Relaxed crystal structures

In2Te3 (Cc), relaxed in r2SCAN+rVV10:
{"group": "Cc", "cell": {"a": 13.138, "b": 7.614, "c": 8.373, "beta": 120.33}, "sites": [["In", "4a", 0.3333, 0.0663, 0], ["In", "4a", 0.6721, 0.0932, 0.0022], ["Te", "4a", 0.1139, 0.0806, 0.3469], ["Te", "4a", 0.4728, 0.1248, 0.3891], ["Te", "4a", 0.8206, 0.0764, 0.3906]]}

In2Te3 (P21/c), relaxed in r2SCAN+rVV10:
{"group": "P2_1/c", "cell": {"a": 7.442, "b": 13.317, "c": 7.591, "beta": 90.4}, "sites": [["In", "4e", 0.8414, 0.014, 0.8164], ["In", "4e", 0.8561, 0.1707, 0.3343], ["Te", "4e", 0.2311, 0.0179, 0.8215], ["Te", "4e", 0.2236, 0.166, 0.354], ["Te", "4e", 0.3372, 0.8233, 0.3428]]}

In2Te3 (C2/m), relaxed in r2SCAN+rVV10:
{"group": "C2/m", "cell": {"a": 7.525, "b": 13.46, "c": 7.631, "beta": 109.02}, "sites": [["In", "8j", 0.1507, 0.3487, 0.8433], ["Te", "8j", 0.248, 0.3448, 0.2429], ["Te", "4i", 0.2049, 0, 0.3064]]}

In2Te3 (Pnnm), relaxed in r2SCAN+rVV10:
{"group": "Pnnm", "cell": {"a": 7.224, "b": 7.642, "c": 13.148}, "sites": [["In", "8h", 0.1386, 0.2091, 0.3389], ["Te", "8h", 0.2534, 0.8488, 0.3506], ["Te", "4g", 0.222, 0.8921, 0]]}

In2Te3 (I-4), relaxed in r2SCAN+rVV10:
{"group": "I-4", "cell": {"a": 15.823, "c": 6.139}, "sites": [["In", "8g", 0.1992, 0.0363, 0.489], ["In", "8g", 0.1531, 0.2337, -0.0172], ["Te", "8g", 0.0696, 0.1051, 0.2257], ["Te", "8g", 0.2135, 0.3562, 0.2825], ["Te", "8g", 0.0369, 0.3252, 0.7511]]}

In2Te3 (P21), relaxed in r2SCAN+rVV10:
{"group": "P2_1", "cell": {"a": 11.378, "b": 7.172, "c": 11.52, "beta": 119.1}, "sites": [["In", "2a", 0.1818, -0.0012, 0.4553], ["In", "2a", 0.6201, 0, 0.6025], ["In", "2a", 0.7665, -0.0025, 0.2983], ["In", "2a", 0.4956, -0.0037, 0.8806], ["Te", "2a", 0.1636, 0.395, 0.4396], ["Te", "2a", 0.6235, 0.3971, 0.6194], ["Te", "2a", 0.7753, 0.3956, 0.2908], ["Te", "2a", 0.5017, 0.3967, 0.8795], ["Te", "2a", 0.292, 0.3708, 0.1449], ["Te", "2a", 0.044, 0.3651, 0.7623]]}

In2Te3 (P21), relaxed in r2SCAN+rVV10:
{"group": "P2_1", "cell": {"a": 8.386, "b": 6.899, "c": 7.046, "beta": 111.32}, "sites": [["In", "2a", 0.6266, 0.946, 0.902], ["In", "2a", 0.0243, -0.02, 0.8482], ["Te", "2a", 0.9545, 0.8839, 0.215], ["Te", "2a", 0.368, 0.8639, 0.0509], ["Te", "2a", 0.7105, 0.8647, 0.5667]]}

In2Te3 (R3m), relaxed in r2SCAN+rVV10:
{"group": "R3m", "cell": {"a": 4.337, "c": 31.395}, "sites": [["In", "3a", 0, 0, 0.7102], ["In", "3a", 0, 0, 0.5201], ["Te", "3a", 0, 0, 0.0012], ["Te", "3a", 0, 0, 0.7976], ["Te", "3a", 0, 0, 0.2342]]}
